Relaxed structures from a DFT study of COH adsorbed on Co/Si-terminated CoSi2(110)

They can include metastable forms and reference structures, such as a clean host or a free molecule. Learned potentials proposed many of the starting structures, and made any amorphous part.

A slab (CCo30HOSi60), relaxed in rev-vdW-DF2 with the first 54 atoms held:
93
Lattice="11.3475 0 0 -3.7825 10.6985 0 0 0 22.5" pbc="T T F"
Co 0 0 6
Si 6.935 0.446 6
Si 9.456 1.337 6
Co 5.043 1.783 6
Si 0.63 2.229 6
Si 3.152 3.12 6
Co -1.261 3.566 6
Si 5.674 4.012 6
Si 8.195 4.904 6
Co 3.783 5.349 6
Si -0.63 5.795 6
Si 1.891 6.687 6
Co -2.522 7.132 6
Si 4.413 7.578 6
Si 6.935 8.47 6
Co 2.522 8.915 6
Si -1.891 9.361 6
Si 0.63 10.253 6
Si 1.261 0.446 7.891
Co 8.195 0.892 7.891
Si 3.783 1.337 7.891
Si 6.304 2.229 7.891
Co 1.891 2.675 7.891
Si 8.826 3.12 7.891
Si 0 4.012 7.891
Co 6.935 4.458 7.891
Si 2.522 4.904 7.891
Si 5.043 5.795 7.891
Co 0.63 6.241 7.891
Si 7.565 6.687 7.891
Si -1.261 7.578 7.891
Co 5.674 8.024 7.891
Si 1.261 8.47 7.891
Si 3.782 9.361 7.891
Co -0.63 9.807 7.891
Si 6.304 10.253 7.891
Co 0 0 9.783
Si 6.935 0.446 9.783
Si 9.456 1.337 9.783
Co 5.043 1.783 9.783
Si 0.63 2.229 9.783
Si 3.152 3.12 9.783
Co -1.261 3.566 9.783
Si 5.674 4.012 9.783
Si 8.195 4.904 9.783
Co 3.783 5.349 9.783
Si -0.63 5.795 9.783
Si 1.891 6.687 9.783
Co -2.522 7.132 9.783
Si 4.413 7.578 9.783
Si 6.935 8.47 9.783
Co 2.522 8.915 9.783
Si -1.891 9.361 9.783
Si 0.63 10.253 9.783
Co 8.202 0.894 11.625
Co 1.882 2.68 11.624
Co 6.954 4.451 11.618
Co 5.657 7.991 11.645
Si 1.248 8.507 11.65
Si 1.223 0.454 11.712
Si 3.793 1.348 11.682
Si 6.295 2.222 11.696
Si 8.843 3.119 11.702
Si -0.011 3.997 11.707
Si 2.544 4.895 11.703
Si 5.039 5.763 11.706
Co 0.663 6.246 11.721
Si 7.574 6.683 11.696
Si -1.269 7.578 11.688
Si 3.791 9.362 11.666
Co -0.652 9.824 11.66
Si 6.304 10.231 11.693
Si 6.942 0.458 13.533
Si 9.413 1.313 13.54
Si 5.754 4.011 13.541
Si -0.702 5.768 13.491
Co 2.543 8.927 13.504
Si -1.924 9.35 13.504
Si 0.672 10.258 13.511
Co 5.038 1.795 13.576
Si 0.664 2.231 13.574
Si 3.086 2.991 13.553
Co 10.079 3.542 13.581
Si 8.159 4.872 13.561
Si 1.826 6.784 13.628
Co 8.806 7.128 13.567
Si 4.406 7.53 13.568
Si 6.877 8.448 13.562
Co 7.531 10.688 13.578
Co 3.788 5.194 13.668
C 2.531 5.58 14.885
O 2.182 5.307 16.122
H 2.797 4.645 16.51

A slab (CCo30HOSi60), relaxed in rev-vdW-DF2 with the first 54 atoms held:
93
Lattice="11.3475 0 0 -3.7825 10.6985 0 0 0 22.5" pbc="T T F"
Co 0 0 6
Si 6.935 0.446 6
Si 9.456 1.337 6
Co 5.043 1.783 6
Si 0.63 2.229 6
Si 3.152 3.12 6
Co -1.261 3.566 6
Si 5.674 4.012 6
Si 8.195 4.904 6
Co 3.783 5.349 6
Si -0.63 5.795 6
Si 1.891 6.687 6
Co -2.522 7.132 6
Si 4.413 7.578 6
Si 6.935 8.47 6
Co 2.522 8.915 6
Si -1.891 9.361 6
Si 0.63 10.253 6
Si 1.261 0.446 7.891
Co 8.195 0.892 7.891
Si 3.783 1.337 7.891
Si 6.304 2.229 7.891
Co 1.891 2.675 7.891
Si 8.826 3.12 7.891
Si 0 4.012 7.891
Co 6.935 4.458 7.891
Si 2.522 4.904 7.891
Si 5.043 5.795 7.891
Co 0.63 6.241 7.891
Si 7.565 6.687 7.891
Si -1.261 7.578 7.891
Co 5.674 8.024 7.891
Si 1.261 8.47 7.891
Si 3.782 9.361 7.891
Co -0.63 9.807 7.891
Si 6.304 10.253 7.891
Co 0 0 9.783
Si 6.935 0.446 9.783
Si 9.456 1.337 9.783
Co 5.043 1.783 9.783
Si 0.63 2.229 9.783
Si 3.152 3.12 9.783
Co -1.261 3.566 9.783
Si 5.674 4.012 9.783
Si 8.195 4.904 9.783
Co 3.783 5.349 9.783
Si -0.63 5.795 9.783
Si 1.891 6.687 9.783
Co -2.522 7.132 9.783
Si 4.413 7.578 9.783
Si 6.935 8.47 9.783
Co 2.522 8.915 9.783
Si -1.891 9.361 9.783
Si 0.63 10.253 9.783
Co 8.203 0.891 11.618
Co 1.887 2.674 11.612
Co 0.633 6.227 11.637
Co -0.633 9.814 11.632
Si 1.249 0.452 11.691
Si 3.791 1.351 11.702
Si 6.294 2.205 11.701
Si 8.849 3.111 11.696
Si -0.011 3.998 11.698
Co 6.939 4.448 11.666
Si 2.545 4.897 11.707
Si 5.041 5.797 11.693
Si 7.569 6.689 11.685
Si -1.26 7.577 11.686
Co 5.671 8.038 11.672
Si 1.258 8.466 11.697
Si 3.747 9.371 11.709
Si 6.318 10.27 11.694
Si 5.664 4.003 13.515
Si 8.288 4.889 13.498
Si -0.635 5.744 13.527
Si 1.861 6.666 13.541
Co -2.511 7.135 13.543
Si 4.375 7.581 13.506
Si 7.001 8.539 13.499
Si -1.925 9.4 13.531
Si 0.57 10.238 13.547
Co -0.019 0.096 13.596
Si 6.929 0.436 13.612
Si 9.199 1.242 13.594
Co 5.04 1.772 13.568
Si 0.894 2.332 13.594
Si 3.153 3.118 13.616
Co -1.222 3.474 13.606
Co 3.798 5.359 13.576
Co 2.48 8.905 13.58
C -0.622 1.774 14.601
O 10.691 1.829 15.99
H -0.236 1.026 16.354

A slab (CCo30HOSi60), relaxed in rev-vdW-DF2 with the first 54 atoms held:
93
Lattice="11.3475 0 0 -3.7825 10.6985 0 0 0 22.5" pbc="T T F"
Co 0 0 6
Si 6.935 0.446 6
Si 9.456 1.337 6
Co 5.043 1.783 6
Si 0.63 2.229 6
Si 3.152 3.12 6
Co -1.261 3.566 6
Si 5.674 4.012 6
Si 8.195 4.904 6
Co 3.783 5.349 6
Si -0.63 5.795 6
Si 1.891 6.687 6
Co -2.522 7.132 6
Si 4.413 7.578 6
Si 6.935 8.47 6
Co 2.522 8.915 6
Si -1.891 9.361 6
Si 0.63 10.253 6
Si 1.261 0.446 7.891
Co 8.195 0.892 7.891
Si 3.783 1.337 7.891
Si 6.304 2.229 7.891
Co 1.891 2.675 7.891
Si 8.826 3.12 7.891
Si 0 4.012 7.891
Co 6.935 4.458 7.891
Si 2.522 4.904 7.891
Si 5.043 5.795 7.891
Co 0.63 6.241 7.891
Si 7.565 6.687 7.891
Si -1.261 7.578 7.891
Co 5.674 8.024 7.891
Si 1.261 8.47 7.891
Si 3.782 9.361 7.891
Co -0.63 9.807 7.891
Si 6.304 10.253 7.891
Co 0 0 9.783
Si 6.935 0.446 9.783
Si 9.456 1.337 9.783
Co 5.043 1.783 9.783
Si 0.63 2.229 9.783
Si 3.152 3.12 9.783
Co -1.261 3.566 9.783
Si 5.674 4.012 9.783
Si 8.195 4.904 9.783
Co 3.783 5.349 9.783
Si -0.63 5.795 9.783
Si 1.891 6.687 9.783
Co -2.522 7.132 9.783
Si 4.413 7.578 9.783
Si 6.935 8.47 9.783
Co 2.522 8.915 9.783
Si -1.891 9.361 9.783
Si 0.63 10.253 9.783
Co 8.214 0.891 11.628
Co 6.917 4.459 11.63
Co 5.674 8.024 11.614
Si 1.252 0.452 11.701
Si 3.789 1.341 11.699
Si 6.316 2.229 11.676
Co 1.89 2.674 11.656
Si 8.816 3.12 11.678
Si -0.006 4.006 11.702
Si 2.529 4.898 11.697
Si 5.043 5.799 11.677
Co 0.63 6.242 11.677
Si 7.569 6.686 11.694
Si -1.28 7.571 11.695
Si 1.278 8.477 11.694
Si 3.779 9.362 11.693
Co -0.632 9.806 11.677
Si 6.306 10.249 11.68
Co 5.119 1.769 13.533
Si 3.213 3.138 13.549
Co 10.012 3.58 13.536
Co 3.828 5.399 13.532
Si -0.693 5.781 13.491
Si 1.952 6.712 13.492
Si 4.463 7.607 13.548
Si 6.883 8.439 13.549
Si -1.949 9.335 13.492
Si 0.693 10.268 13.491
Co 7.521 10.647 13.536
Si 7.007 0.46 13.55
Si 9.437 1.33 13.595
Si 0.574 2.212 13.569
Si 5.693 4.018 13.598
Si 8.126 4.891 13.55
Co 8.803 7.122 13.58
Co 2.543 8.927 13.577
C 1.902 2.673 14.794
O 1.859 2.649 16.126
H 2.716 2.942 16.501

A slab (CCo30HOSi60), relaxed in rev-vdW-DF2 with the first 54 atoms held:
93
Lattice="11.3475 0 0 -3.7825 10.6985 0 0 0 22.5" pbc="T T F"
Co 0 0 6
Si 6.935 0.446 6
Si 9.456 1.337 6
Co 5.043 1.783 6
Si 0.63 2.229 6
Si 3.152 3.12 6
Co -1.261 3.566 6
Si 5.674 4.012 6
Si 8.195 4.904 6
Co 3.783 5.349 6
Si -0.63 5.795 6
Si 1.891 6.687 6
Co -2.522 7.132 6
Si 4.413 7.578 6
Si 6.935 8.47 6
Co 2.522 8.915 6
Si -1.891 9.361 6
Si 0.63 10.253 6
Si 1.261 0.446 7.891
Co 8.195 0.892 7.891
Si 3.783 1.337 7.891
Si 6.304 2.229 7.891
Co 1.891 2.675 7.891
Si 8.826 3.12 7.891
Si 0 4.012 7.891
Co 6.935 4.458 7.891
Si 2.522 4.904 7.891
Si 5.043 5.795 7.891
Co 0.63 6.241 7.891
Si 7.565 6.687 7.891
Si -1.261 7.578 7.891
Co 5.674 8.024 7.891
Si 1.261 8.47 7.891
Si 3.782 9.361 7.891
Co -0.63 9.807 7.891
Si 6.304 10.253 7.891
Co 0 0 9.783
Si 6.935 0.446 9.783
Si 9.456 1.337 9.783
Co 5.043 1.783 9.783
Si 0.63 2.229 9.783
Si 3.152 3.12 9.783
Co -1.261 3.566 9.783
Si 5.674 4.012 9.783
Si 8.195 4.904 9.783
Co 3.783 5.349 9.783
Si -0.63 5.795 9.783
Si 1.891 6.687 9.783
Co -2.522 7.132 9.783
Si 4.413 7.578 9.783
Si 6.935 8.47 9.783
Co 2.522 8.915 9.783
Si -1.891 9.361 9.783
Si 0.63 10.253 9.783
Co 8.21 0.9 11.627
Co 6.946 4.463 11.632
Si 2.53 4.866 11.649
Co 5.635 8.036 11.635
Co -0.626 9.794 11.619
Si 1.248 0.413 11.71
Si 3.799 1.336 11.681
Si 6.301 2.227 11.691
Co 1.88 2.648 11.657
Si 8.839 3.123 11.699
Si -0.01 4.011 11.693
Si 5.046 5.802 11.67
Co 0.65 6.257 11.714
Si 7.549 6.711 11.695
Si -1.288 7.587 11.71
Si 1.276 8.483 11.701
Si 3.753 9.378 11.709
Si 6.315 10.25 11.703
Si 6.988 0.487 13.541
Si 0.605 2.208 13.516
Si 3.181 3.13 13.516
Si 5.671 4.009 13.515
Si 8.17 4.914 13.539
Co 3.795 5.349 13.505
Si -0.714 5.786 13.495
Si 9.438 1.308 13.556
Co 5.053 1.772 13.569
Co 10.073 3.558 13.573
Si 1.892 6.57 13.621
Co 8.776 7.17 13.579
Si 4.382 7.607 13.58
Si 6.823 8.441 13.572
Si -1.832 9.393 13.575
Si 0.51 10.306 13.558
Co 7.562 10.657 13.584
Co 2.425 9.024 13.671
C 1.663 7.955 14.887
O 1.204 8.039 16.116
H 0.835 7.181 16.42

A slab (CCo30HOSi60), relaxed in rev-vdW-DF2 with the first 54 atoms held:
93
Lattice="11.3475 0 0 -3.7825 10.6985 0 0 0 22.5" pbc="T T F"
Co 0 0 6
Si 6.935 0.446 6
Si 9.456 1.337 6
Co 5.043 1.783 6
Si 0.63 2.229 6
Si 3.152 3.12 6
Co -1.261 3.566 6
Si 5.674 4.012 6
Si 8.195 4.904 6
Co 3.783 5.349 6
Si -0.63 5.795 6
Si 1.891 6.687 6
Co -2.522 7.132 6
Si 4.413 7.578 6
Si 6.935 8.47 6
Co 2.522 8.915 6
Si -1.891 9.361 6
Si 0.63 10.253 6
Si 1.261 0.446 7.891
Co 8.195 0.892 7.891
Si 3.783 1.337 7.891
Si 6.304 2.229 7.891
Co 1.891 2.675 7.891
Si 8.826 3.12 7.891
Si 0 4.012 7.891
Co 6.935 4.458 7.891
Si 2.522 4.904 7.891
Si 5.043 5.795 7.891
Co 0.63 6.241 7.891
Si 7.565 6.687 7.891
Si -1.261 7.578 7.891
Co 5.674 8.024 7.891
Si 1.261 8.47 7.891
Si 3.782 9.361 7.891
Co -0.63 9.807 7.891
Si 6.304 10.253 7.891
Co 0 0 9.783
Si 6.935 0.446 9.783
Si 9.456 1.337 9.783
Co 5.043 1.783 9.783
Si 0.63 2.229 9.783
Si 3.152 3.12 9.783
Co -1.261 3.566 9.783
Si 5.674 4.012 9.783
Si 8.195 4.904 9.783
Co 3.783 5.349 9.783
Si -0.63 5.795 9.783
Si 1.891 6.687 9.783
Co -2.522 7.132 9.783
Si 4.413 7.578 9.783
Si 6.935 8.47 9.783
Co 2.522 8.915 9.783
Si -1.891 9.361 9.783
Si 0.63 10.253 9.783
Co 8.21 0.887 11.633
Si 2.508 4.937 11.648
Co 5.682 8.025 11.635
Co -0.638 9.813 11.624
Si 1.251 0.433 11.707
Si 3.802 1.33 11.697
Si 6.294 2.199 11.702
Co 1.923 2.678 11.703
Si 8.836 3.119 11.694
Si -0.007 4.009 11.689
Co 6.917 4.429 11.659
Si 5.045 5.796 11.669
Co 0.608 6.254 11.65
Si 7.568 6.668 11.692
Si -1.295 7.587 11.71
Si 1.271 8.476 11.681
Si 3.774 9.353 11.692
Si 6.321 10.252 11.701
Si 6.972 0.436 13.527
Si 9.436 1.314 13.548
Si 0.579 2.21 13.502
Si 8.163 4.891 13.549
Co 3.79 5.354 13.51
Si -0.647 5.79 13.511
Si 1.911 6.683 13.519
Si 4.406 7.576 13.521
Si 6.913 8.453 13.531
Si 3.056 3.214 13.632
Co 10.072 3.563 13.568
Si 5.643 3.961 13.552
Co 8.8 7.125 13.577
Co 2.515 8.915 13.57
Si -1.85 9.366 13.574
Si 0.574 10.13 13.557
Co 7.562 10.678 13.583
Co 5.027 1.645 13.665
C 3.767 1.988 14.887
O 3.464 1.63 16.115
H 2.639 2.067 16.421
